Relaxed point defects in SrGaSbO (Pnma)

Each is one defect in a periodic cell, named by the atoms that it adds and removes. Nearby atoms may have rearranged, and its site needn't be the most stable one. Unless it was free, the lattice is the bulk crystal's, which may come from another functional.

One interstitial Sb atom (Ga16O16Sb17Sr16, charge +1), loosely relaxed in r2SCAN+rVV10:
65
Lattice="0 8.4959 -6.6437 0 -8.4959 -6.6437 -13.9755 0 0" pbc="T T T"
Sb -11.803 0.326 -12.608
Sr -7.522 -1.035 -11.931
Sr -0.72 -1.06 -11.303
Sb -4.686 1.05 -11.02
Ga -11.24 -1.114 -10.46
O -1.161 -3.217 -10.369
O -1.091 1.086 -10.309
Ga -11.254 3.179 -10.035
O -12.86 -1.104 -9.58
Ga -2.692 -3.213 -9.293
Ga -2.673 1.075 -9.302
O -12.888 3.19 -9.254
Sb -9.248 -5.334 -8.993
Sb -9.09 -0.946 -8.994
Sr -13.425 -3.26 -8.651
Sb -9.081 3.161 -8.728
Sr -13.462 0.949 -8.465
Sr -13.459 5.429 -8.463
Sr -6.296 -3.234 -8.031
Sr -6.224 1.02 -7.981
Sr -6.222 5.302 -7.982
Sb -2.277 -5.319 -7.658
Sb -2.268 -1.07 -7.717
Sb -2.283 3.181 -7.7
Ga -9.598 -3.077 -7.481
Ga -9.547 1.006 -7.224
Ga -9.545 5.317 -7.232
O -5.876 -5.331 -6.98
O -5.8 -1.129 -7.028
O -5.82 3.162 -7.008
O -5.799 7.451 -7.024
O -8.117 -7.474 -6.365
O -8.123 -3.195 -6.362
O -7.987 0.993 -6.224
O -7.987 5.33 -6.228
Ga -4.263 -1.098 -5.972
Ga -4.277 3.167 -5.955
Ga -4.263 7.432 -5.966
Sb -11.176 -5.337 -5.902
Ga -4.318 -5.327 -5.949
Sb -11.814 -2.499 -5.946
Sb -11.643 0.996 -5.614
Sb -11.637 5.347 -5.614
Sr -7.711 -5.336 -5.328
Sr -7.521 -1.141 -5.288
Sr -7.54 3.161 -5.278
Sr -0.666 3.187 -4.758
Sr -0.715 -1.059 -4.661
Sr -0.493 -5.305 -4.619
Sb -4.686 -3.205 -4.377
Sb -4.698 1.036 -4.383
Sb -4.697 5.3 -4.382
Ga -11.264 3.17 -4.038
Ga -11.239 -1.024 -3.816
O -1.089 -3.204 -3.663
O -1.159 1.094 -3.721
O -12.851 3.185 -3.087
O -12.858 -1.014 -2.934
Ga -2.671 -3.203 -2.657
Ga -2.692 1.079 -2.65
Sb -9.083 -1.23 -2.362
Sr -13.426 1.139 -1.999
Sr -6.282 1.06 -1.383
Sb -2.267 -1.065 -1.068
Ga -9.584 0.896 -0.849

One interstitial Sb atom (Ga16O16Sb17Sr16, charge +3), relaxed in r2SCAN+rVV10:
65
Lattice="0 8.4959 -6.6437 0 -8.4959 -6.6437 -13.9755 0 0" pbc="T T T"
Sb -11.463 1.154 -12.001
Sr -7.424 -0.978 -11.873
Sr -0.747 -1.019 -11.264
Sb -4.629 1.089 -11.008
Ga -11.376 -1.262 -10.534
O -1.159 -3.166 -10.345
O -1.106 1.121 -10.294
Sb -9.448 1.293 -9.828
O -12.903 3.301 -9.557
O -12.891 -1.037 -9.542
Ga -2.706 -3.165 -9.291
Ga -2.656 1.103 -9.246
Sb -9.224 4.205 -9.237
Sb -9.272 -5.255 -8.972
Sb -9.199 -1.577 -9.007
Sr -13.457 -3.202 -8.606
Sr -13.358 1.135 -8.59
Sr -13.478 5.415 -8.534
Sr -6.248 -3.245 -8.027
Sr -6.143 1.012 -7.995
Sr -6.198 5.349 -7.945
Sb -2.224 -5.287 -7.7
Sb -2.268 -1.045 -7.703
Sb -2.314 3.233 -7.683
Ga -9.575 -7.373 -7.278
Ga -9.793 0.65 -7.229
O -5.722 -5.322 -7.025
Ga -9.732 -3.407 -7.038
O -5.834 -1.128 -7.009
O -5.899 3.17 -7
Ga -9.694 5.518 -7.034
O -5.763 7.471 -6.988
O -8.15 0.97 -6.511
O -7.98 -7.411 -6.401
O -8.087 -3.288 -6.262
O -8.068 5.406 -6.205
Ga -4.193 -5.29 -5.954
Ga -4.271 -1.094 -5.971
Ga -4.335 3.199 -5.958
Ga -4.225 7.453 -5.927
Sb -11.898 -2.989 -5.676
Sb -11.761 1.086 -5.594
Sb -11.826 5.319 -5.6
Sr -7.684 3.141 -5.396
Sr -7.354 -5.358 -5.252
Sr -7.532 -1.132 -5.302
Sr -0.742 -1 -4.674
Sr -0.758 3.202 -4.686
Sr -0.771 -5.231 -4.623
Sb -4.682 -3.177 -4.361
Sb -4.707 1.056 -4.414
Sb -4.72 5.317 -4.377
Ga -11.446 -4.881 -3.964
Ga -11.368 -0.99 -3.954
Ga -11.336 3.217 -4.001
O -1.162 -3.107 -3.657
O -1.14 1.1 -3.646
O -12.885 3.178 -2.999
O -12.895 -0.991 -2.922
Ga -2.708 -3.127 -2.608
Ga -2.707 1.091 -2.631
Sb -9.24 -1.035 -2.359
Sr -13.423 1.112 -1.91
Sr -6.165 1.064 -1.404
Sb -2.249 -1.009 -1.027

One interstitial Sb atom (Ga16O16Sb17Sr16, charge -1), loosely relaxed in r2SCAN+rVV10:
65
Lattice="0 8.4959 -6.6437 0 -8.4959 -6.6437 -13.9755 0 0" pbc="T T T"
Sb -11.586 0.946 -12.289
Sr -7.668 -1.055 -11.949
Sr -0.489 -0.94 -11.346
Sb -4.714 1.078 -10.912
Ga -11.53 3.178 -10.783
Sr -1.379 3.197 -10.747
Ga -11.109 -1.038 -10.634
O -1.074 -3.093 -10.323
O -1.193 0.897 -10.041
O -13.04 3.185 -9.683
O -12.692 -0.985 -9.642
Ga -2.657 -3.063 -9.345
Sb -9.229 -5.311 -8.958
Ga -2.752 0.928 -9.032
Sb -9.409 3.19 -8.985
Sb -9.115 -1.105 -8.906
Sr -13.1 -3.201 -8.771
Sr -13.257 1.069 -8.581
Sr -13.291 5.294 -8.581
Sr -6.333 -3.207 -7.99
Sr -6.314 1.055 -7.959
Sr -6.303 5.321 -7.951
Sb -2.605 -5.27 -7.851
Sb -2.338 3.214 -7.572
Sb -2.27 -1.157 -7.539
Ga -9.623 1.05 -7.393
Ga -9.607 5.333 -7.394
Ga -9.566 -7.421 -7.323
Ga -9.611 -3.212 -7.325
O -5.869 -1.092 -6.981
O -5.867 3.182 -6.957
O -5.863 7.472 -6.982
O -5.901 -5.302 -6.927
Sb -0.124 -5.61 -6.792
O -8.031 -7.397 -6.27
O -8.075 -3.225 -6.266
O -8.095 1.083 -6.309
O -8.084 5.291 -6.303
Ga -4.37 -5.295 -5.877
Ga -4.342 -1.109 -5.907
Ga -4.345 3.189 -5.872
Ga -4.335 7.492 -5.912
Sb -11.667 -3.126 -5.685
Sb -11.6 5.399 -5.668
Sb -11.604 0.985 -5.65
Sr -7.679 -1.068 -5.314
Sr -7.647 3.184 -5.281
Sr -7.638 -5.308 -5.21
Sr -0.508 -1.13 -4.684
Sr -0.711 3.193 -4.63
Sb -4.733 5.369 -4.352
Sb -4.744 -3.185 -4.272
Sb -4.675 1.018 -4.342
Ga -11.15 3.214 -4.255
Ga -11.078 -1.175 -4.06
O -1.008 1.002 -3.629
O -1.214 -2.998 -3.434
O -12.732 3.237 -3.304
O -12.662 -1.22 -3.055
Ga -2.591 0.985 -2.647
Ga -2.774 -3.01 -2.417
Sb -9.103 -1.024 -2.276
Sr -12.837 1.04 -2.291
Sr -6.301 1.089 -1.352
Sb -2.251 -0.971 -0.888

One interstitial Sb atom (Ga16O16Sb17Sr16, charge -3), loosely relaxed in r2SCAN+rVV10:
65
Lattice="0 8.4959 -6.6437 0 -8.4959 -6.6437 -13.9755 0 0" pbc="T T T"
Sr -7.664 -0.94 -11.94
Sb -11.125 1.112 -11.662
Sr -0.963 -1.072 -10.993
Sb -4.685 1.077 -10.925
Ga -11.359 -1.13 -10.378
Ga -11.341 3.328 -10.335
O -1.211 -3.363 -10.237
O -1.176 1.116 -9.966
O -12.977 -1.205 -9.447
O -12.951 3.409 -9.397
Ga -2.793 -3.285 -9.238
Sb -8.993 -5.231 -9.146
Ga -2.734 1.106 -8.985
Sb -9.19 -1.158 -8.855
Sb -9.154 3.314 -8.854
Sr -13.175 1.093 -8.636
Sr -13.416 -3.353 -8.501
Sr -13.424 5.569 -8.481
Sr -6.254 -3.241 -7.988
Sr -6.236 1.08 -7.969
Sr -6.258 5.389 -7.997
Sb -2.268 -5.248 -7.584
Sb -2.285 -1.139 -7.605
Sb -2.29 3.33 -7.598
Ga -9.571 -3.338 -7.373
Ga -9.543 1.081 -7.439
Ga -9.569 5.49 -7.377
O -5.854 -5.393 -6.995
O -5.795 -1.065 -7.003
O -5.805 3.225 -6.997
O -5.853 7.532 -6.996
O -8.087 -7.446 -6.517
Sb -13.562 -7.543 -6.339
O -8.03 -3.296 -6.305
O -8.015 1.077 -6.342
O -8.033 5.45 -6.305
Ga -4.325 -5.356 -5.94
Ga -4.287 -1.087 -5.89
Ga -4.294 3.266 -5.888
Ga -4.321 7.507 -5.949
Sb -11.649 -3.371 -5.675
Sb -11.534 1.087 -5.706
Sb -11.638 5.533 -5.675
Sr -7.644 -1.106 -5.424
Sr -7.653 3.26 -5.416
Sr -7.69 -5.426 -5.323
Sr -0.497 -1.01 -4.722
Sr -0.48 3.191 -4.727
Sr -0.827 -5.254 -4.419
Sb -4.772 -3.237 -4.376
Sb -4.776 5.404 -4.358
Sb -4.481 1.09 -4.321
Ga -11.055 -1.248 -4.248
Ga -11.045 3.42 -4.237
O -1.197 -2.988 -3.619
O -0.829 1.094 -3.623
O -12.607 -1.2 -3.209
O -12.599 3.388 -3.195
Ga -2.781 -3.064 -2.63
Sb -8.983 -1.139 -2.534
Sr -12.403 1.093 -2.499
Ga -2.347 1.09 -2.546
Sr -6.354 1.069 -1.508
Sb -2.276 -1.086 -0.967
Ga -9.726 1.045 -0.877

One interstitial Sb atom (Ga16O16Sb17Sr16, charge +2, atomic moments summing to 0.5 μB), loosely relaxed in r2SCAN+rVV10:
65
Lattice="0 8.4959 -6.6437 0 -8.4959 -6.6437 -13.9755 0 0" pbc="T T T"
Sb -11.721 0.204 -12.554
Sr -7.521 -1.078 -11.934
Sr -0.717 -1.11 -11.299
Sb -4.68 1.039 -11.007
Ga -11.212 -1.19 -10.385
O -1.17 -3.236 -10.337
O -1.098 1.029 -10.307
Ga -11.227 3.179 -10.341
O -12.849 -1.153 -9.56
O -12.846 3.178 -9.533
Ga -2.712 -3.21 -9.278
Ga -2.669 1.038 -9.28
Sb -9.057 -0.988 -8.964
Sb -9.258 -5.33 -8.887
Sb -9.133 3.17 -8.858
Sr -13.477 -3.273 -8.582
Sr -13.403 0.982 -8.555
Sr -13.404 5.372 -8.553
Sr -6.234 -3.216 -7.987
Sr -6.208 1.049 -7.988
Sr -6.207 5.296 -7.988
Sb -2.297 -5.323 -7.672
Sb -2.26 -1.079 -7.693
Sb -2.256 3.178 -7.713
Ga -9.547 -3.049 -7.383
Ga -9.566 1.036 -7.286
Ga -9.566 5.299 -7.284
O -5.835 -5.326 -6.962
O -5.802 -1.09 -7.012
O -5.807 3.172 -6.994
O -5.802 7.435 -7.011
O -8.075 -7.451 -6.287
O -8.074 -3.2 -6.29
O -8.022 1.058 -6.272
O -8.021 5.283 -6.272
Sb -11.608 -5.338 -6.238
Ga -4.262 -1.08 -5.956
Ga -4.255 3.175 -5.954
Ga -4.261 7.428 -5.957
Ga -4.286 -5.328 -5.918
Sb -11.724 -2.382 -5.905
Sb -11.657 1.013 -5.643
Sb -11.658 5.325 -5.646
Sr -7.608 -5.325 -5.284
Sr -7.521 -1.077 -5.291
Sr -7.51 3.171 -5.25
Sr -0.712 -1.032 -4.66
Sr -0.688 3.177 -4.74
Sr -0.729 -5.316 -4.613
Sb -4.678 -3.192 -4.366
Sb -4.703 1.051 -4.379
Sb -4.701 5.3 -4.376
Ga -11.27 3.167 -3.968
O -1.099 -3.167 -3.663
Ga -11.211 -0.965 -3.744
O -1.169 1.091 -3.695
O -12.863 3.174 -3.062
O -12.847 -0.992 -2.918
Ga -2.67 -3.176 -2.637
Ga -2.714 1.066 -2.64
Sb -9.058 -1.176 -2.321
Sr -13.479 1.125 -1.938
Sr -6.235 1.062 -1.345
Sb -2.258 -1.06 -1.05
Ga -9.543 0.884 -0.741

One interstitial Sb atom (Ga16O16Sb17Sr16, charge -2, atomic moments summing to 0.4 μB), loosely relaxed in r2SCAN+rVV10:
65
Lattice="0 8.4959 -6.6437 0 -8.4959 -6.6437 -13.9755 0 0" pbc="T T T"
Sb -11.567 0.975 -12.274
Sr -7.642 -1.021 -11.92
Sr -0.465 -0.868 -11.4
Sb -4.818 1.02 -10.819
Sr -1.443 3.195 -10.778
Ga -11.533 3.185 -10.748
Ga -11.117 -1.021 -10.611
O -1.031 -3.018 -10.433
O -1.245 0.903 -10.05
O -13.057 3.186 -9.671
O -12.703 -0.963 -9.625
Ga -2.617 -3.058 -9.455
Sb -9.231 -5.318 -8.973
Ga -2.797 0.902 -9.021
Sb -9.403 3.199 -8.96
Sb -9.116 -1.122 -8.89
Sr -13.163 -3.193 -8.768
Sr -13.329 1.077 -8.569
Sr -13.366 5.286 -8.568
Sb -2.636 -5.263 -8.022
Sr -6.279 -3.252 -7.962
Sr -6.288 1.034 -7.907
Sr -6.276 5.347 -7.9
Sb -2.268 -1.203 -7.559
Sb -2.341 3.209 -7.571
Ga -9.614 1.039 -7.383
Ga -9.593 5.358 -7.378
Ga -9.557 -7.407 -7.319
Ga -9.6 -3.238 -7.326
O -5.871 -1.13 -6.966
O -5.858 7.512 -6.964
O -5.87 3.185 -6.94
Sb -0.184 -5.696 -6.829
O -5.828 -5.307 -6.84
O -8.018 -7.373 -6.276
O -8.067 -3.258 -6.266
O -8.096 1.066 -6.284
O -8.08 5.318 -6.273
Ga -4.34 -1.164 -5.89
Ga -4.342 3.19 -5.858
Ga -4.324 7.539 -5.894
Ga -4.262 -5.304 -5.792
Sb -11.66 -3.145 -5.69
Sb -11.605 0.978 -5.655
Sb -11.602 5.431 -5.678
Sr -7.664 -1.1 -5.296
Sr -7.648 3.187 -5.286
Sr -7.58 -5.313 -5.166
Sr -0.495 -1.178 -4.723
Sr -0.73 3.202 -4.622
Sb -4.661 0.996 -4.37
Sb -4.737 5.385 -4.378
Ga -11.165 3.235 -4.279
Sb -4.842 -3.149 -4.189
Ga -11.083 -1.197 -4.055
O -0.936 0.953 -3.716
O -1.265 -3.005 -3.452
O -12.733 3.258 -3.307
O -12.667 -1.258 -3.053
Ga -2.531 0.993 -2.747
Ga -2.817 -2.991 -2.411
Sb -9.105 -1.007 -2.273
Sr -12.807 1.03 -2.33
Sr -6.247 1.13 -1.332
Sb -2.25 -0.931 -0.916

One interstitial Sr atom (Ga16O16Sb16Sr17, charge +2), loosely relaxed in r2SCAN+rVV10:
65
Lattice="0 8.4959 -6.6437 0 -8.4959 -6.6437 -13.9755 0 0" pbc="T T T"
Sb -11.613 0.864 -12.158
Sr -7.594 -1.099 -11.882
Sr -0.694 -1.028 -11.371
Sb -4.707 1.066 -10.996
Ga -11.328 3.184 -10.644
Ga -11.285 -1.199 -10.513
O -1.228 -3.15 -10.374
O -1.148 1.036 -10.286
O -12.907 3.184 -9.671
O -12.895 -1.017 -9.604
Ga -2.773 -3.186 -9.3
Ga -2.707 1.053 -9.256
Sb -9.129 -5.31 -8.934
Sb -9.234 -1.01 -8.889
Sb -9.323 3.185 -8.903
Sr -13.647 -2.961 -8.602
Sr -13.369 1.099 -8.582
Sr -13.37 5.267 -8.582
Sr -6.236 -3.166 -7.951
Sr -6.363 1.073 -8.01
Sr -6.361 5.295 -8.01
Sb -2.244 -5.311 -7.697
Sb -2.355 -1.066 -7.68
Sb -2.27 3.181 -7.666
Sr -11.822 -5.312 -7.38
Ga -9.525 -7.539 -7.301
Ga -9.526 -3.083 -7.3
Ga -9.688 1.092 -7.268
Ga -9.69 5.275 -7.267
O -5.811 -5.312 -6.986
O -5.87 -1.02 -6.971
O -5.86 3.184 -7.013
O -5.867 7.389 -6.971
O -8.127 1.076 -6.264
O -8.126 5.292 -6.267
O -8.022 -7.448 -6.243
O -8.022 -3.175 -6.244
Ga -4.315 3.184 -5.973
Ga -4.268 -5.312 -5.943
Ga -4.334 -1.043 -5.914
Ga -4.332 7.412 -5.914
Sb -11.616 -2.989 -5.514
Sb -11.735 1.075 -5.543
Sb -11.743 5.291 -5.545
Sr -7.585 3.184 -5.274
Sr -7.554 -5.312 -5.242
Sr -7.595 -1.029 -5.238
Sr -0.697 -1.101 -4.727
Sr -0.823 -5.313 -4.593
Sr -0.694 3.184 -4.643
Sb -4.704 -3.193 -4.355
Sb -4.765 1.087 -4.362
Sb -4.766 5.281 -4.362
Ga -11.319 3.184 -3.976
Ga -11.285 -0.93 -3.866
O -1.228 1.02 -3.728
O -1.149 -3.166 -3.642
O -12.897 -1.113 -2.961
O -12.862 3.184 -2.815
Ga -2.774 1.059 -2.655
Ga -2.709 -3.184 -2.612
Sb -9.229 -1.118 -2.241
Sr -13.646 0.832 -1.959
Sr -6.235 1.038 -1.307
Sb -2.349 -1.061 -1.04

One interstitial Sr atom (Ga16O16Sb16Sr17, charge +1, atomic moments summing to 0.4 μB), loosely relaxed in r2SCAN+rVV10:
65
Lattice="0 8.4959 -6.6437 0 -8.4959 -6.6437 -13.9755 0 0" pbc="T T T"
Sb -11.711 0.87 -12.1
Sr -7.63 -1.091 -11.916
Sr -0.684 -1.045 -11.328
Sb -4.72 1.067 -10.992
Ga -11.385 3.184 -10.615
Ga -11.311 -1.186 -10.498
O -1.196 -3.186 -10.346
O -1.159 1.031 -10.273
O -12.936 3.182 -9.589
O -12.907 -1.066 -9.543
Ga -2.758 -3.199 -9.3
Ga -2.714 1.053 -9.241
Sb -8.965 -5.318 -9.068
Sb -9.225 -0.995 -8.918
Sb -9.342 3.185 -8.915
Sr -13.367 1.075 -8.569
Sr -13.364 5.293 -8.571
Sr -13.615 -3.021 -8.547
Sr -6.272 -3.174 -7.979
Sr -6.365 1.062 -8.023
Sr -6.363 5.305 -8.023
Sb -2.278 -5.312 -7.682
Sb -2.338 -1.077 -7.673
Sb -2.265 3.179 -7.647
Ga -9.56 -7.512 -7.377
Sr -11.639 -5.306 -7.377
Ga -9.563 -3.111 -7.382
Ga -9.7 1.084 -7.29
Ga -9.7 5.282 -7.286
O -5.835 -5.312 -6.982
O -5.87 -1.033 -6.98
O -5.843 3.183 -7.041
O -5.868 7.4 -6.981
O -8.063 -7.451 -6.282
O -8.066 -3.172 -6.286
O -8.125 1.071 -6.301
O -8.123 5.296 -6.302
Ga -4.313 3.182 -5.975
Ga -4.297 -5.313 -5.934
Ga -4.335 -1.057 -5.923
Ga -4.334 7.425 -5.923
Sb -11.726 1.077 -5.535
Sb -11.733 5.293 -5.536
Sb -11.708 -2.998 -5.445
Sr -7.616 -5.31 -5.281
Sr -7.632 -1.038 -5.272
Sr -7.584 3.183 -5.325
Sr -0.687 -1.082 -4.68
Sr -0.789 -5.312 -4.58
Sr -0.609 3.184 -4.644
Sb -4.718 -3.195 -4.351
Sb -4.757 1.075 -4.373
Sb -4.753 5.291 -4.374
Ga -11.24 3.184 -3.972
Ga -11.315 -0.94 -3.849
O -1.198 1.06 -3.699
O -1.16 -3.16 -3.626
O -12.91 -1.057 -2.893
O -12.775 3.184 -2.784
Ga -2.76 1.071 -2.655
Ga -2.714 -3.184 -2.593
Sb -9.231 -1.133 -2.267
Sr -13.618 0.899 -1.9
Sr -6.27 1.046 -1.334
Sb -2.337 -1.052 -1.029

One interstitial Ga atom (Ga17O16Sb16Sr16, charge +3), relaxed in r2SCAN+rVV10:
65
Lattice="0 8.4959 -6.6437 0 -8.4959 -6.6437 -13.9755 0 0" pbc="T T T"
Sb -11.879 1.08 -12.261
O -8.518 1.079 -12.342
Sr -7.424 -1.179 -11.902
Sr -0.781 -1.063 -11.322
Sb -4.688 1.08 -11.042
Ga -11.408 -1.207 -10.691
Ga -9.603 1.084 -10.749
O -1.141 -3.211 -10.355
O -1.133 1.082 -10.341
O -12.897 -1.086 -9.637
O -12.895 3.249 -9.642
Ga -2.7 -3.183 -9.326
Ga -2.683 1.079 -9.292
Sb -9.271 -1.016 -9.014
Sb -9.269 3.179 -9.016
Sb -9.182 -5.384 -8.905
Sr -13.429 -3.205 -8.595
Sr -13.374 1.083 -8.64
Sr -13.428 5.366 -8.599
Sr -6.216 -3.18 -8.054
Sr -6.267 1.079 -8.054
Sr -6.218 5.335 -8.056
Sb -2.294 -5.308 -7.749
Sb -2.271 -1.06 -7.739
Sb -2.275 3.222 -7.741
Ga -9.627 -3.333 -7.301
Ga -9.686 1.085 -7.29
Ga -9.628 5.499 -7.298
Ga -9.753 -7.415 -7.231
O -5.852 -1.046 -7.06
O -5.851 3.203 -7.056
O -5.853 -5.352 -7.044
O -5.855 7.506 -7.046
O -8.057 -3.131 -6.374
O -8.092 1.08 -6.369
O -8.058 5.289 -6.374
Ga -4.274 -5.325 -6.006
Ga -4.285 -1.047 -6.036
Ga -4.286 3.209 -6.031
Ga -4.274 7.483 -6.01
Sb -11.665 -3.038 -5.647
Sb -11.709 1.079 -5.613
Sb -11.668 5.204 -5.644
Sr -7.422 -5.159 -5.259
Sr -7.558 -1.021 -5.321
Sr -7.557 3.178 -5.318
Sr -0.779 -5.27 -4.681
Sr -0.654 -1.028 -4.739
Sr -0.656 3.192 -4.737
Sb -4.69 1.081 -4.459
Sb -4.69 -3.162 -4.439
Sb -4.692 5.328 -4.44
Ga -11.407 -5.13 -4.056
Ga -11.273 -0.973 -3.954
Ga -11.275 3.132 -3.957
O -1.14 -3.121 -3.716
O -1.129 1.081 -3.73
O -12.839 -1.033 -2.973
O -12.839 3.194 -2.972
Ga -2.697 -3.148 -2.686
Ga -2.696 1.081 -2.715
Sb -9.179 -0.952 -2.261
Sr -13.431 1.081 -1.988
Sr -6.177 1.077 -1.503
Sb -2.292 -1.026 -1.104

One interstitial Ga atom (Ga17O16Sb16Sr16, charge +2, atomic moments summing to 0.6 μB), loosely relaxed in r2SCAN+rVV10:
65
Lattice="0 8.4959 -6.6437 0 -8.4959 -6.6437 -13.9755 0 0" pbc="T T T"
Sb -11.717 1.038 -12.269
Sr -7.584 -1.099 -11.883
Sr -0.744 -1.05 -11.318
Sb -4.731 1.055 -11.003
Ga -11.325 -1.137 -10.586
Ga -11.312 3.186 -10.619
O -1.165 -3.209 -10.326
O -1.155 1.077 -10.318
O -12.902 -1.015 -9.625
O -12.882 3.185 -9.635
Ga -2.735 -3.202 -9.286
Ga -2.711 1.078 -9.284
Sb -9.18 -5.31 -8.891
Sb -9.284 -0.985 -8.911
Sb -9.286 3.183 -8.896
Sr -13.404 1.095 -8.588
Sr -13.404 5.274 -8.588
Sr -13.558 -3.015 -8.544
Sr -6.262 -3.168 -7.953
Sr -6.356 1.075 -8
Sr -6.355 5.295 -8.002
Sb -2.317 -5.315 -7.686
Sb -2.328 -1.053 -7.699
Sb -2.289 3.18 -7.662
Ga -11.585 -5.313 -7.512
Ga -9.591 -7.574 -7.304
Ga -9.588 -3.048 -7.307
Ga -9.695 1.107 -7.259
Ga -9.696 5.26 -7.26
O -5.876 -5.313 -6.982
O -5.873 -1.028 -6.982
O -5.869 3.184 -6.999
O -5.873 7.397 -6.982
O -8.08 -7.465 -6.258
O -8.077 -3.158 -6.261
O -8.134 1.078 -6.253
O -8.133 5.29 -6.257
Ga -4.317 3.183 -5.961
Ga -4.326 -5.314 -5.939
Ga -4.323 -1.05 -5.944
Ga -4.323 7.417 -5.945
Sb -11.715 -3.162 -5.637
Sb -11.771 1.084 -5.552
Sb -11.773 5.282 -5.551
Sr -7.614 -5.311 -5.265
Sr -7.569 3.184 -5.262
Sr -7.583 -1.029 -5.239
Sr -0.696 -5.312 -4.69
Sr -0.747 -1.077 -4.676
Sr -0.652 3.185 -4.658
Sb -4.736 -3.186 -4.358
Sb -4.731 1.073 -4.359
Sb -4.73 5.294 -4.361
Ga -11.252 3.183 -3.97
Ga -11.326 -0.991 -3.945
O -1.156 -3.204 -3.675
O -1.162 1.082 -3.682
O -12.904 -1.114 -2.985
Ga -2.71 -3.206 -2.638
Ga -2.733 1.074 -2.643
O -12.639 3.183 -2.603
Sb -9.281 -1.143 -2.266
Sr -13.558 0.884 -1.898
Sr -6.265 1.039 -1.31
Sb -2.323 -1.07 -1.053

O in place of one Sb atom (Ga16O17Sb15Sr16, charge +1), relaxed in r2SCAN+rVV10:
64
Lattice="0 8.4959 -6.6437 0 -8.4959 -6.6437 -13.9755 0 0" pbc="T T T"
Sr -7.844 -1.22 -12.11
Sb -11.534 1.173 -12.075
Sr -0.677 -1.101 -11.313
Sb -4.724 1.077 -11.016
Ga -11.296 -1.107 -10.692
O -1.118 -3.208 -10.274
O -1.095 1.06 -10.335
Ga -11.069 3.185 -10.215
O -12.847 -1.131 -9.653
O -12.744 3.186 -9.442
Ga -2.661 1.083 -9.311
Ga -2.677 -3.211 -9.249
Sb -9.245 -5.31 -8.95
Sb -9.291 -0.931 -8.959
Sr -13.362 0.994 -8.589
O -9.857 3.185 -8.615
Sr -13.363 5.378 -8.59
Sr -13.337 -3.203 -8.545
Sr -6.28 -3.162 -7.967
Sr -6.209 1.064 -8.048
Sr -6.211 5.309 -8.047
Sb -2.323 -1.05 -7.687
Sb -2.224 3.186 -7.696
Sb -2.276 -5.313 -7.636
Ga -9.763 1.422 -7.571
Ga -9.764 4.951 -7.569
Ga -9.637 -7.46 -7.321
Ga -9.638 -3.163 -7.321
O -5.901 -5.312 -6.975
O -5.77 3.186 -7.05
O -5.915 -1.011 -6.947
O -5.913 7.383 -6.948
O -8.177 1.321 -6.62
O -8.178 5.049 -6.618
O -8.076 -7.465 -6.305
O -8.076 -3.156 -6.307
Ga -4.325 -5.311 -5.957
Ga -4.242 3.187 -5.976
Ga -4.35 -1.044 -5.918
Ga -4.348 7.416 -5.92
Sb -11.681 1.125 -5.667
Sb -11.682 5.244 -5.666
Sr -7.847 -0.905 -5.466
Sb -11.533 -3.299 -5.433
Sr -7.669 -5.31 -5.303
Sr -7.515 3.185 -5.312
Sr -0.679 -1.024 -4.67
Sr -0.624 3.186 -4.668
Sr -0.508 -5.311 -4.649
Sb -4.727 -3.203 -4.372
Sb -4.704 1.09 -4.355
Sb -4.704 5.284 -4.356
Ga -11.298 -1.018 -4.05
Ga -11.313 3.186 -3.991
O -1.095 -3.186 -3.694
O -1.118 1.084 -3.632
O -12.849 -0.994 -3.01
O -12.842 3.185 -2.925
Ga -2.661 -3.207 -2.669
Ga -2.676 1.086 -2.606
Sb -9.291 -1.196 -2.319
Sr -13.338 1.078 -1.902
Sr -6.283 1.037 -1.324
Sb -2.325 -1.073 -1.041

O in place of one Sr atom (Ga16O17Sb16Sr15, charge +2), loosely relaxed in r2SCAN+rVV10:
64
Lattice="0 8.4959 -6.6437 0 -8.4959 -6.6437 -13.9755 0 0" pbc="T T T"
Sb -11.751 1.04 -12.156
Sr -7.28 -1.172 -11.838
Sr -0.799 -1.069 -11.241
Sb -4.639 0.983 -11.006
Ga -11.368 -1.101 -10.576
O -1.195 -3.238 -10.332
O -1.051 1.09 -10.24
O -12.906 -1.102 -9.573
O -12.58 3.183 -9.495
Ga -2.644 1.042 -9.256
Ga -2.699 -3.273 -9.2
Sb -9.15 -0.66 -9.128
Sb -9.198 -5.274 -8.808
Sr -13.48 -3.241 -8.617
Sr -13.304 1.051 -8.542
Sr -13.356 5.264 -8.523
Sr -6.117 0.994 -7.993
Sr -6.136 5.229 -7.998
Sr -6.444 -3.339 -7.871
Sb -2.24 -1.093 -7.682
Sb -2.237 -5.384 -7.618
Sb -2.28 3.133 -7.63
O -8.798 -1.864 -7.507
O -5.716 -5.39 -7.154
Ga -9.727 0.84 -7.062
Ga -9.648 -7.108 -6.961
O -5.825 -1.179 -6.999
O -5.697 7.329 -6.99
Ga -9.717 -3.409 -6.914
O -5.824 3.116 -6.942
Ga -9.685 5.6 -6.935
O -8.199 -7.995 -6.503
O -8.08 1.076 -6.365
O -8.056 5.211 -6.277
Ga -4.255 -1.162 -5.96
Ga -4.345 -5.38 -5.942
Ga -4.275 3.105 -5.872
Ga -4.165 7.345 -5.916
Sb -12.019 -3.157 -5.732
O -8.373 -3.599 -5.567
Sb -11.758 5.234 -5.464
Sb -11.722 1.059 -5.44
Sr -7.529 -1.142 -5.349
Sr -7.485 3.111 -5.191
Sr -0.59 -5.355 -4.671
Sr -0.806 -1.143 -4.606
Sr -0.757 3.111 -4.621
Sb -4.674 -3.243 -4.364
Sb -4.713 0.951 -4.328
Sb -4.697 5.225 -4.273
Ga -11.254 -5.162 -4.126
Ga -11.419 -1.231 -4.025
Ga -11.284 3.16 -3.819
Sb -8.653 -4.41 -3.745
O -1.069 -3.305 -3.614
O -1.168 0.995 -3.634
O -12.885 -1.105 -2.921
O -12.891 3.116 -2.92
Ga -2.658 -3.275 -2.627
Sb -9.221 -1.795 -2.59
Ga -2.709 1.01 -2.56
Sr -13.437 1.003 -1.892
Sr -6.311 0.986 -1.273
Sb -2.2 -1.154 -1.03
